Relaxed point defects in YMoN2 (Pnma)

Each is one defect in a periodic cell, named by the atoms that it adds and removes. Nearby atoms may have rearranged, and its site needn't be the most stable one. Unless it was free, the lattice is the bulk crystal's, which may come from another functional.

He in place of one N atom (HeMo24N47Y24), relaxed in r2SCAN:
96
Lattice="-5.7046 -9.5689 0 0 -19.1378 0 11.4093 9.5689 10.5476" pbc="T T T"
N -1.391 -18.339 0.08
N -1.39 -15.143 0.074
N -1.386 -11.95 0.068
N -1.395 -8.77 0.065
N -1.386 -5.59 0.068
N -1.39 -2.397 0.074
Mo -2.499 -23.137 0.972
Mo -2.505 -19.937 0.967
Mo -2.505 -16.741 0.967
Mo -2.499 -13.541 0.972
Mo -2.501 -10.37 0.963
Mo -2.501 -7.17 0.963
Y 0.426 -15.133 1.53
Y 0.434 -11.956 1.545
Y 0.444 -8.77 1.533
Y 0.434 -5.584 1.545
Y 0.426 -2.406 1.53
Y 0.434 -18.339 1.573
N -0.966 -19.934 2.625
N -0.966 -16.744 2.626
N 1.897 -13.552 2.635
N -0.954 -13.546 2.631
N -0.949 -10.359 2.622
N 1.897 -10.363 2.633
N -0.949 -7.181 2.622
N 1.897 -7.177 2.633
N -0.954 -3.994 2.631
N 1.897 -3.988 2.635
N 1.889 -16.756 2.695
N 1.89 -0.784 2.695
Y 3.287 -15.148 3.727
Y 3.284 -11.961 3.721
Y 3.296 -8.77 3.724
Y 3.284 -5.579 3.721
Y 3.287 -2.392 3.727
Y 3.385 0.799 3.652
Mo 0.341 -20.041 4.256
Mo 0.341 -16.637 4.254
Mo 0.353 -13.536 4.298
Mo 0.365 -10.361 4.304
Mo 0.365 -7.179 4.304
Mo 0.353 -4.005 4.298
N 1.46 -15.136 5.186
N 1.469 -11.952 5.197
N 1.479 -8.77 5.2
N 1.469 -5.588 5.197
N 1.46 -2.404 5.187
N 4.211 -16.759 5.346
N 4.217 -13.56 5.345
N 4.229 -10.368 5.339
N 4.229 -7.173 5.339
N 4.217 -3.98 5.345
N 4.211 -0.781 5.346
He 2.532 -18.338 5.637
Mo 5.336 -15.152 6.241
Mo 5.334 -11.977 6.235
Mo 5.324 -8.77 6.213
Mo 5.334 -5.564 6.234
Mo 5.336 -2.388 6.24
Mo 5.347 0.799 6.242
Y 2.398 -13.531 6.822
Y 2.409 -10.362 6.82
Y 2.409 -7.178 6.82
Y 2.398 -4.009 6.822
Y 2.426 -20.018 6.89
Y 2.427 -16.659 6.89
N 6.663 -8.77 7.757
N 3.791 -18.339 7.913
N 6.633 -15.156 7.906
N 3.787 -15.133 7.917
N 3.782 -11.956 7.915
N 6.637 -11.971 7.913
N 3.807 -8.77 7.892
N 3.782 -5.584 7.915
N 6.637 -5.569 7.912
N 3.787 -2.407 7.917
N 6.634 -2.384 7.906
N 6.642 0.799 7.91
Y 5.257 -16.744 9.005
Y 5.249 -13.553 8.997
Y 5.248 -10.37 8.987
Y 5.248 -7.17 8.986
Y 5.249 -3.987 8.997
Y 5.257 -0.796 9.005
Mo 8.182 -11.971 9.592
Mo 8.2 -8.77 9.573
Mo 8.182 -5.569 9.592
Mo 8.18 -2.386 9.578
Mo 8.176 0.799 9.579
Mo 8.18 3.983 9.577
N 7.064 -16.748 10.491
N 7.066 -13.56 10.475
N 7.071 -10.362 10.457
N 7.071 -7.178 10.457
N 7.066 -3.98 10.475
N 7.064 -0.792 10.491
